Relaxed structures from a DFT study of these cases:
- Hf in place of one Ir atom 0.6 Å below the Si-terminated IrSi(011) surface; axes b < a < c
- Hf in place of one Ir atom 0.8 Å below the Si-terminated IrSi(011) surface; axes b < a < c
- Hf in place of one Ir atom 3.5 Å below the Si-terminated IrSi(011) surface; axes b < a < c

They can include metastable forms, forms that only their symmetry keeps from distorting, and reference structures, such as a clean host or a free molecule. Many lattices were held, and may come from another functional. Learned potentials proposed many of the starting structures, and made any amorphous part.

A slab (1 Hf, 31 Ir and 32 Si atoms), relaxed in rev-vdW-DF2 with the first 20 atoms held:
64
Lattice="9.0045 0 0 -2.1388 8.7468 0 0 0 24.1" pbc="T T F"
Si 1.628 0.965 5.5
Si 7.384 2.563 5.5
Si 5.061 5.339 5.5
Si 1.812 6.936 5.5
Ir 3.87 0.513 6.288
Ir 8.356 0.492 6.288
Ir 2.784 4.865 6.288
Ir 7.303 4.887 6.288
Ir 0.675 2.987 6.55
Ir 5.194 3.008 6.55
Ir -0.377 7.381 6.55
Ir 4.108 7.36 6.55
Si 6.166 0.937 7.338
Si 2.918 2.535 7.338
Si 0.594 5.311 7.338
Si 6.351 6.908 7.338
Si 2.835 0.018 8.418
Si 8.591 1.615 8.418
Si 6.268 4.391 8.418
Si 3.02 5.989 8.418
Ir -0.496 3.929 9.24
Ir 3.996 3.911 9.215
Ir -1.569 8.282 9.193
Ir 2.942 8.297 9.23
Ir 1.89 2.03 9.447
Ir 5.336 6.391 9.447
Ir 6.398 2.051 9.474
Ir 0.821 6.422 9.461
Si 5.259 8.713 10.211
Si 4.122 1.583 10.291
Si 1.817 4.351 10.278
Si -1.442 5.96 10.309
Si 0.86 0.586 11.336
Si 4.283 4.98 11.345
Si 1.904 7.773 11.331
Si 7.495 3.413 11.356
Ir 4.153 7.335 12.043
Ir 0.723 2.928 12.122
Ir 5.245 2.937 12.23
Ir -0.29 7.264 12.244
Ir 7.648 1.045 12.313
Ir 3.129 1.043 12.428
Ir 2.127 5.365 12.443
Ir 6.545 5.439 12.465
Si 5.396 0.597 13.162
Si -0.16 4.945 13.181
Si 6.467 7.767 13.189
Si 3.027 3.328 13.297
Si 3.245 6.8 14.183
Si -0.207 2.299 14.291
Si 5.515 3.987 14.383
Si 0.008 8.408 14.38
Ir 6.526 1.833 14.993
Ir 2.119 2.028 15.114
Ir 1.038 6.166 15.059
Ir 4.377 0.041 15.235
Ir 7.753 4.437 15.193
Ir 5.397 6.253 15.226
Ir 8.92 0.025 15.315
Si -1.184 6.726 15.897
Si 4.458 8.323 15.925
Si 4.343 2.339 15.989
Si 0.879 3.87 15.973
Hf 3.379 4.814 16.046

A slab (1 Hf, 31 Ir and 32 Si atoms), relaxed in rev-vdW-DF2 with the first 20 atoms held:
64
Lattice="9.0045 0 0 -2.1388 8.7468 0 0 0 24.1" pbc="T T F"
Si 1.628 0.965 5.5
Si 7.384 2.563 5.5
Si 5.061 5.339 5.5
Si 1.812 6.936 5.5
Ir 3.87 0.513 6.288
Ir 8.356 0.492 6.288
Ir 2.784 4.865 6.288
Ir 7.303 4.887 6.288
Ir 0.675 2.987 6.55
Ir 5.194 3.008 6.55
Ir -0.377 7.381 6.55
Ir 4.108 7.36 6.55
Si 6.166 0.937 7.338
Si 2.918 2.535 7.338
Si 0.594 5.311 7.338
Si 6.351 6.908 7.338
Si 2.835 0.018 8.418
Si 8.591 1.615 8.418
Si 6.268 4.391 8.418
Si 3.02 5.989 8.418
Ir -0.493 3.934 9.228
Ir 3.987 3.923 9.244
Ir -1.562 8.292 9.208
Ir 2.956 8.294 9.245
Ir 5.336 6.398 9.416
Ir 1.896 2.036 9.458
Ir 6.399 2.066 9.455
Ir 0.811 6.433 9.453
Si 5.278 8.739 10.207
Si 4.132 1.58 10.271
Si 1.795 4.373 10.32
Si -1.448 5.969 10.269
Si 7.515 3.409 11.342
Si 1.865 7.727 11.337
Si 0.843 0.577 11.359
Si 4.258 4.98 11.365
Ir 4.163 7.344 11.933
Ir 0.753 2.936 12.152
Ir 5.273 2.927 12.214
Ir 7.665 1.058 12.335
Ir -0.33 7.266 12.276
Ir 3.129 1.027 12.38
Ir 6.529 5.452 12.394
Ir 2.071 5.443 12.582
Si 5.401 0.583 13.08
Si 3.048 3.313 13.191
Si -0.249 4.92 13.167
Si 6.391 7.732 13.244
Si 3.449 6.813 14.134
Si -0.231 2.43 14.331
Si 5.63 4.098 14.371
Si -0.118 8.412 14.385
Ir 6.464 1.915 14.918
Ir 2.09 1.951 15.035
Ir 4.362 0.006 15.143
Ir 3.286 4.528 15.211
Ir 5.519 6.33 15.225
Ir 8.807 0.177 15.301
Hf 1.125 6.245 15.27
Ir -1.042 4.52 15.363
Si 4.316 2.419 15.852
Si 4.408 8.367 15.931
Si -1.343 6.874 16.023
Si 1.08 3.708 16.184

A slab (1 Hf, 31 Ir and 32 Si atoms), relaxed in rev-vdW-DF2 with the first 20 atoms held:
64
Lattice="9.0045 0 0 -2.1388 8.7468 0 0 0 24.1" pbc="T T F"
Si 1.628 0.965 5.5
Si 7.384 2.563 5.5
Si 5.061 5.339 5.5
Si 1.812 6.936 5.5
Ir 3.87 0.513 6.288
Ir 8.356 0.492 6.288
Ir 2.784 4.865 6.288
Ir 7.303 4.887 6.288
Ir 0.675 2.987 6.55
Ir 5.194 3.008 6.55
Ir -0.377 7.381 6.55
Ir 4.108 7.36 6.55
Si 6.166 0.937 7.338
Si 2.918 2.535 7.338
Si 0.594 5.311 7.338
Si 6.351 6.908 7.338
Si 2.835 0.018 8.418
Si 8.591 1.615 8.418
Si 6.268 4.391 8.418
Si 3.02 5.989 8.418
Ir -0.476 3.915 9.216
Ir 4.001 3.945 9.216
Ir -1.588 8.286 9.155
Ir 2.921 8.33 9.228
Ir 6.453 2.052 9.447
Ir 0.827 6.404 9.469
Ir 5.311 6.424 9.451
Ir 1.947 1.993 9.587
Si 4.245 1.682 10.211
Si 1.794 4.313 10.328
Si 7.549 5.92 10.317
Si 5.225 8.708 10.309
Si 0.794 0.492 11.286
Si 2.111 7.508 11.291
Si 7.687 3.333 11.399
Si 4.399 4.948 11.368
Ir 5.284 2.803 12.24
Ir -0.164 7.335 12.225
Ir 4.289 7.223 12.326
Ir 0.962 2.784 12.377
Ir 2.111 5.384 12.445
Ir 7.778 1.004 12.451
Ir 6.727 5.317 12.488
Hf 3.106 1.004 12.578
Si 3.225 3.526 13.345
Si 6.608 7.643 13.291
Si 5.674 0.578 13.393
Si -0.087 4.878 13.373
Si -0.101 2.208 14.509
Si 5.765 3.85 14.46
Si 3.318 6.555 14.477
Si 0.085 8.095 14.545
Ir 2.241 1.79 15.003
Ir 5.645 6.177 15.145
Ir 6.686 1.696 15.293
Ir 1.097 6.056 15.278
Ir 2.31 8.664 15.297
Ir -2.075 8.669 15.398
Ir 7.965 4.239 15.465
Ir 3.518 4.309 15.506
Si 4.477 2.219 15.974
Si 1.231 3.785 16.021
Si 4.618 8.155 15.969
Si -1.142 6.566 16.061
